Relaxed structures: Pm-3m LaPb3(100) on I41/a BaWO4(001)

5 cells of LaPb3(100) on 4 of BaWO4(001), with [02-1] along [100]; the film is strained by +1.9% and +1.9% in the plane and −2.5% along its normal. The learned potential PET-MAD placed the film on the substrate, for up to three pairs of terminations. DFT then relaxed up to 6 Å on each side of the interface, with the rest of the substrate held and the rest of the film rigid, and the same atoms of each slab alone.

The strained slab of Pm-3m LaPb3(100) alone (15 La and 45 Pb atoms), relaxed in r2SCAN+rVV10:
60
Lattice="11.2181 0 0 0 11.2181 0 0 0 25.6" pbc="T T F"
Pb 6.728 0.526 6.686
Pb 11.215 2.769 6.687
Pb 4.484 5.013 6.686
Pb 8.972 7.256 6.683
Pb 2.24 9.5 6.689
La 3.363 1.649 6.946
La 7.85 3.894 6.946
La 1.115 6.135 6.946
La 5.608 8.379 6.946
La 10.089 10.621 6.945
Pb 1.119 0.527 9.114
Pb 8.975 1.65 9.115
Pb 5.607 2.772 9.115
Pb 2.244 3.894 9.115
Pb 10.094 5.014 9.116
Pb 6.732 6.138 9.116
Pb 3.364 7.257 9.114
Pb 0.001 8.381 9.116
Pb 7.851 9.502 9.117
Pb 4.488 10.624 9.115
Pb 6.73 0.526 11.52
La 3.365 1.648 11.52
Pb 0 2.77 11.52
La 7.852 3.892 11.52
Pb 4.487 5.013 11.52
La 1.121 6.135 11.52
Pb 8.974 7.257 11.52
La 5.609 8.379 11.52
Pb 2.243 9.501 11.52
La 10.096 10.622 11.52
Pb 1.121 0.526 13.919
Pb 8.974 1.648 13.919
Pb 5.609 2.77 13.919
Pb 2.243 3.892 13.919
Pb 10.096 5.013 13.919
Pb 6.73 6.135 13.919
Pb 3.365 7.257 13.919
Pb 0 8.379 13.919
Pb 7.852 9.501 13.919
Pb 4.487 10.622 13.919
La 3.36 1.646 16.211
La 7.847 3.89 16.211
La 1.117 6.133 16.211
La 5.604 8.377 16.211
La 10.091 10.621 16.211
Pb 6.733 0.52 16.67
Pb 0.002 2.763 16.67
Pb 4.489 5.007 16.67
Pb 8.976 7.251 16.67
Pb 2.245 9.494 16.67
Pb 1.123 0.509 18.887
Pb 8.977 1.656 18.889
Pb 5.61 2.752 18.887
Pb 2.246 3.9 18.889
Pb 10.097 4.996 18.887
Pb 6.733 6.143 18.889
Pb 3.366 7.24 18.887
Pb 0.003 8.387 18.889
Pb 7.854 9.483 18.887
Pb 4.49 10.63 18.889

The interface (24 Ba, 15 La, 96 O, 45 Pb and 24 W atoms), relaxed in r2SCAN+rVV10:
204
Lattice="11.2181 0 0 0 11.2181 0 0 0 46.08" pbc="T T F"
O 4.385 2.014 6.875
O 9.994 2.014 6.875
O 1.208 3.602 6.875
O 6.817 3.602 6.875
O 4.385 7.623 6.875
O 9.994 7.623 6.875
O 1.208 9.211 6.875
O 6.817 9.211 6.875
Ba 2.805 5.607 7.795
Ba 8.414 5.607 7.795
Ba 2.805 11.217 7.795
Ba 8.414 11.217 7.795
W 5.605 2.802 7.88
W 11.214 2.802 7.88
W 5.605 8.411 7.88
W 11.214 8.411 7.88
O 0.81 1.493 8.814
O 6.419 1.493 8.814
O 4.795 4.106 8.825
O 10.404 4.106 8.825
O 0.81 7.102 8.814
O 6.419 7.102 8.814
O 4.795 9.715 8.825
O 10.404 9.715 8.825
O 2.076 4.098 9.949
O 7.685 4.098 9.949
O 2.076 9.707 9.949
O 7.685 9.707 9.949
O 3.533 1.507 9.951
O 9.142 1.507 9.951
O 3.533 7.116 9.951
O 9.142 7.116 9.951
Ba 0.001 0 10.937
Ba 5.61 0 10.937
W 2.805 2.803 10.939
W 8.414 2.803 10.939
Ba 0.001 5.609 10.937
Ba 5.61 5.609 10.937
W 2.805 8.412 10.939
W 8.414 8.412 10.939
O 1.509 2.088 11.936
O 7.118 2.088 11.936
O 4.1 3.521 11.936
O 9.709 3.521 11.936
O 1.509 7.697 11.936
O 7.118 7.697 11.936
O 4.1 9.13 11.936
O 9.709 9.13 11.936
O 4.1 0.717 13.076
O 9.709 0.717 13.076
O 1.509 4.892 13.076
O 7.118 4.892 13.076
O 4.1 6.326 13.076
O 9.709 6.326 13.076
O 1.509 10.501 13.076
O 7.118 10.501 13.076
W 2.804 0 14.076
W 8.414 0 14.076
Ba 0 2.804 14.076
Ba 5.609 2.804 14.076
W 2.804 5.609 14.076
W 8.414 5.609 14.076
Ba 0 8.414 14.076
Ba 5.609 8.414 14.076
O 2.088 1.295 15.076
O 7.697 1.295 15.076
O 3.521 4.314 15.076
O 9.13 4.314 15.076
O 2.088 6.904 15.076
O 7.697 6.904 15.076
O 3.521 9.923 15.076
O 9.13 9.923 15.076
O 4.892 1.295 16.216
O 10.501 1.295 16.216
O 0.717 4.314 16.216
O 6.326 4.314 16.216
O 4.892 6.904 16.216
O 10.501 6.904 16.216
O 0.717 9.923 16.216
O 6.326 9.923 16.216
W 0 0 17.216
W 5.609 0 17.216
Ba 2.804 2.804 17.216
Ba 8.414 2.804 17.216
W 0 5.609 17.216
W 5.609 5.609 17.216
Ba 2.804 8.414 17.216
Ba 8.414 8.414 17.216
O 1.295 0.717 18.216
O 6.904 0.717 18.216
O 4.314 4.892 18.216
O 9.923 4.892 18.216
O 1.295 6.326 18.216
O 6.904 6.326 18.216
O 4.314 10.501 18.216
O 9.923 10.501 18.216
O 4.314 2.088 19.357
O 9.923 2.088 19.357
O 1.295 3.521 19.357
O 6.904 3.521 19.357
O 4.314 7.697 19.357
O 9.923 7.697 19.357
O 1.295 9.13 19.357
O 6.904 9.13 19.357
Ba 2.805 0 20.335
Ba 8.413 0 20.33
Ba 2.804 5.609 20.333
Ba 8.414 5.61 20.32
W 0 2.804 20.356
W 5.609 2.804 20.357
W 0 8.414 20.357
W 5.609 8.414 20.356
O 0.738 1.519 21.357
O 6.34 1.517 21.36
O 4.867 4.087 21.356
O 10.475 4.088 21.351
O 0.743 7.132 21.357
O 6.353 7.13 21.351
O 4.871 9.699 21.357
O 10.488 9.702 21.359
O 3.587 1.494 22.445
O 9.226 1.482 22.419
O 1.979 4.114 22.42
O 7.611 4.104 22.397
O 3.631 7.104 22.417
O 9.218 7.117 22.397
O 2.023 9.725 22.446
O 7.601 9.737 22.42
W 8.408 2.794 23.337
W 8.42 8.426 23.338
W 2.789 2.817 23.366
W 2.821 8.4 23.364
Ba 0.025 0.014 23.516
Ba 5.637 5.614 23.498
Ba 11.19 5.605 23.499
Ba 5.585 11.206 23.517
O 7.172 2.039 24.37
O 1.583 2.072 24.414
O 4.019 3.598 24.383
O 9.61 3.559 24.37
O 1.593 7.619 24.383
O 7.218 7.659 24.37
O 4.029 9.143 24.412
O 9.655 9.182 24.371
Pb 7.298 2.239 27.15
Pb 8.445 5.613 27.115
Pb 9.58 8.94 27.148
Pb 10.555 1.099 27.223
Pb 4.091 3.434 27.165
Pb 0.445 4.596 27.22
Pb 5.21 6.598 27.226
Pb 1.574 7.772 27.17
Pb 6.314 10.11 27.221
Pb 2.827 11.202 27.159
Pb 1.731 2.248 29.372
Pb 3.923 8.953 29.381
Pb 6.258 4.457 29.505
Pb 10.62 6.739 29.505
Pb 8.434 11.207 29.498
La 5.056 1.063 29.817
La 9.619 3.355 29.802
La 2.828 5.598 29.797
La 7.25 7.845 29.801
La 0.592 10.139 29.815
Pb 10.679 1.111 32.103
Pb 7.314 2.232 32.103
Pb 3.949 3.354 32.103
Pb 0.583 4.476 32.103
Pb 8.436 5.598 32.103
Pb 5.07 6.72 32.103
Pb 1.705 7.842 32.103
Pb 9.558 8.963 32.103
Pb 6.192 10.085 32.103
Pb 2.827 11.207 32.103
La 5.07 1.111 34.501
Pb 1.705 2.232 34.501
La 9.558 3.354 34.501
Pb 6.192 4.476 34.501
La 2.827 5.598 34.501
Pb 10.679 6.72 34.501
La 7.314 7.842 34.501
Pb 3.949 8.963 34.501
La 0.583 10.085 34.501
Pb 8.436 11.207 34.501
Pb 10.683 1.115 36.891
Pb 7.308 2.239 36.892
Pb 3.953 3.359 36.891
Pb 0.577 4.483 36.892
Pb 8.44 5.603 36.891
Pb 5.064 6.726 36.892
Pb 1.709 7.846 36.891
Pb 9.551 8.97 36.892
Pb 6.196 10.09 36.891
Pb 2.82 11.213 36.892
La 5.061 1.111 39.08
La 9.548 3.354 39.08
La 2.817 5.598 39.08
La 7.304 7.842 39.08
La 0.574 10.085 39.08
Pb 1.696 2.227 39.331
Pb 6.183 4.47 39.331
Pb 10.67 6.714 39.331
Pb 3.939 8.958 39.331
Pb 8.427 11.201 39.331

The strained slab of Pm-3m LaPb3(100) alone (15 La and 45 Pb atoms), relaxed in r2SCAN+rVV10:
60
Lattice="11.2181 0 0 0 11.2181 0 0 0 25.6" pbc="T T F"
Pb 10.683 1.128 6.701
Pb 7.314 2.224 6.702
Pb 3.949 3.371 6.706
Pb 0.583 4.465 6.709
Pb 8.434 5.617 6.702
Pb 5.066 6.708 6.708
Pb 1.703 7.862 6.705
Pb 9.557 8.954 6.702
Pb 6.187 10.107 6.704
Pb 2.825 11.196 6.706
Pb 1.705 2.233 8.928
Pb 6.197 4.476 8.925
Pb 10.674 6.722 8.925
Pb 3.947 8.963 8.927
Pb 8.436 11.209 8.92
La 5.065 1.117 9.38
La 9.556 3.356 9.378
La 2.82 5.603 9.376
La 7.304 7.852 9.377
La 0.577 10.092 9.38
Pb 10.678 1.118 11.671
Pb 7.313 2.24 11.671
Pb 3.947 3.362 11.671
Pb 0.582 4.484 11.671
Pb 8.435 5.605 11.671
Pb 5.069 6.727 11.671
Pb 1.704 7.849 11.671
Pb 9.556 8.971 11.671
Pb 6.191 10.093 11.671
Pb 2.825 11.214 11.671
La 5.069 1.118 14.07
Pb 1.704 2.24 14.07
La 9.556 3.362 14.07
Pb 6.191 4.484 14.07
La 2.825 5.605 14.07
Pb 10.678 6.727 14.07
La 7.313 7.849 14.07
Pb 3.947 8.971 14.07
La 0.582 10.093 14.07
Pb 8.435 11.214 14.07
Pb 2.819 0.003 16.46
Pb 10.682 1.123 16.46
Pb 7.306 2.247 16.46
Pb 3.951 3.366 16.46
Pb 0.576 4.49 16.46
Pb 8.439 5.61 16.46
Pb 5.063 6.734 16.46
Pb 1.708 7.854 16.46
Pb 9.55 8.977 16.46
Pb 6.195 10.097 16.46
La 5.06 1.118 18.649
La 9.547 3.362 18.649
La 2.816 5.606 18.649
La 7.303 7.849 18.649
La 0.572 10.093 18.649
Pb 1.695 2.234 18.899
Pb 6.182 4.478 18.899
Pb 10.669 6.721 18.899
Pb 3.938 8.965 18.899
Pb 8.425 11.209 18.899
